Relaxed structures: Rh(001) on LaPO4(010) (monazite structure)

The metal film is strained to fit the substrate, and the learned potential PET-MAD placed it. DFT then relaxed the substrate's upper half and the film's two nearest planes, with the rest of the film rigid.

The substrate's slab alone (16 La, 64 O and 16 P atoms), relaxed in r2SCAN+rVV10:
96
Lattice="-8.277 0 0 -0.5281 -10.4189 0 0 0 32.469" pbc="T T F"
O -1.736 -5.684 5.5
O -5.61 -0.474 5.5
O -7.62 -6.499 6.146
O -3.218 -1.29 6.146
P -0.849 -6.452 6.48
P -4.724 -1.242 6.48
La -7.26 -9.073 6.584
La -2.857 -3.864 6.584
O -1.267 -7.938 6.654
O -5.141 -2.728 6.654
O -4.782 -5.45 6.805
O -0.38 -0.24 6.805
O -5.122 -8.014 6.962
O -0.72 -2.805 6.962
La -3.034 -9.479 7.718
P -4.79 -6.699 7.71
La -6.908 -4.27 7.718
P -0.388 -1.489 7.71
O -0.927 -5.627 7.815
O -4.801 -0.417 7.815
O -3.403 -6.979 8.296
O -7.277 -1.769 8.296
O -5.848 -6.371 8.793
O -1.446 -1.162 8.793
O -7.438 -9.247 8.957
O -3.036 -4.038 8.957
O -1.579 -8.7 9.569
O -5.453 -3.491 9.569
O -4.081 -9.74 10.044
La -1.92 -6.073 10.035
O -7.956 -4.531 10.044
La -5.795 -0.864 10.035
P -8.402 -8.757 10.058
P -4 -3.548 10.058
O -8.059 -7.334 10.493
O -3.657 -2.124 10.493
O -3.864 -7.331 10.982
O -7.739 -2.122 10.982
O -8.297 -9.797 11.201
O -3.894 -4.588 11.201
P -4.237 -8.787 11.26
La -6.051 -6.144 11.271
P -8.111 -3.577 11.26
La -1.649 -0.934 11.271
O -5.743 -8.741 11.612
O -1.34 -3.531 11.612
O -3.351 -9.386 12.364
O -7.226 -4.177 12.364
O -1.58 -6.242 12.478
O -5.454 -1.033 12.478
O -7.465 -6.888 13.23
O -3.063 -1.678 13.23
La -7.158 -9.486 13.57
P -0.694 -6.842 13.581
O -4.912 -5.831 13.639
La -2.756 -4.276 13.57
P -4.569 -1.633 13.581
O -0.51 -0.622 13.639
O -1.067 -8.297 13.86
O -4.941 -3.088 13.86
O -5.151 -8.293 14.348
O -0.748 -3.084 14.348
La -3.012 -9.554 14.805
P -4.808 -6.87 14.781
O -0.85 -5.888 14.797
La -6.886 -4.345 14.805
P -0.405 -1.661 14.781
O -4.725 -0.678 14.797
O -3.353 -6.927 15.27
O -7.228 -1.718 15.27
O -5.77 -6.379 15.882
O -1.367 -1.17 15.882
O -7.366 -9.256 16.045
O -2.963 -4.046 16.045
O -1.532 -8.649 16.545
O -5.407 -3.439 16.545
O -4.007 -9.998 17.022
O -7.882 -4.789 17.022
P -8.421 -8.928 17.129
La -1.901 -6.148 17.121
P -4.018 -3.718 17.129
La -5.776 -0.939 17.121
O -8.089 -7.612 17.876
O -3.686 -2.402 17.876
O -8.428 -10.176 18.035
O -4.026 -4.966 18.035
O -3.667 -7.689 18.184
O -7.541 -2.48 18.184
La -5.95 -6.554 18.255
La -1.548 -1.345 18.255
P -4.085 -9.176 18.356
P -7.959 -3.967 18.356
O -5.591 -9.128 18.691
O -1.189 -3.918 18.691
O -3.201 -9.944 19.337
O -7.075 -4.735 19.337

The strained film alone (48 Rh atoms), relaxed in r2SCAN+rVV10:
48
Lattice="-8.277 0 0 -0.5281 -10.4189 0 0 0 32.469" pbc="T T F"
Rh -6.847 -8.902 21.389
Rh -4.088 -8.902 21.389
Rh -1.329 -8.902 21.389
Rh -6.715 -6.297 21.389
Rh -3.956 -6.297 21.389
Rh -1.197 -6.297 21.389
Rh -6.583 -3.692 21.389
Rh -3.824 -3.692 21.389
Rh -1.065 -3.692 21.389
Rh -6.451 -1.087 21.389
Rh -3.692 -1.087 21.389
Rh -0.933 -1.087 21.389
Rh -8.296 -10.205 23.223
Rh -5.537 -10.205 23.223
Rh -2.778 -10.205 23.223
Rh -8.164 -7.6 23.223
Rh -5.405 -7.6 23.223
Rh -2.646 -7.6 23.223
Rh -8.032 -4.995 23.223
Rh -5.273 -4.995 23.223
Rh -2.514 -4.995 23.223
Rh -7.9 -2.391 23.223
Rh -5.141 -2.391 23.223
Rh -2.382 -2.391 23.223
Rh -6.852 -8.903 25.117
Rh -4.093 -8.903 25.117
Rh -1.334 -8.903 25.117
Rh -6.72 -6.298 25.117
Rh -3.961 -6.298 25.117
Rh -1.202 -6.298 25.117
Rh -6.588 -3.693 25.117
Rh -3.829 -3.693 25.117
Rh -1.07 -3.693 25.117
Rh -6.456 -1.089 25.117
Rh -3.697 -1.089 25.117
Rh -0.938 -1.089 25.117
Rh -8.297 -10.205 27.011
Rh -5.538 -10.205 27.011
Rh -2.779 -10.205 27.011
Rh -8.165 -7.601 27.011
Rh -5.406 -7.601 27.011
Rh -2.647 -7.601 27.011
Rh -8.033 -4.996 27.011
Rh -5.274 -4.996 27.011
Rh -2.515 -4.996 27.011
Rh -7.901 -2.391 27.011
Rh -5.142 -2.391 27.011
Rh -2.383 -2.391 27.011
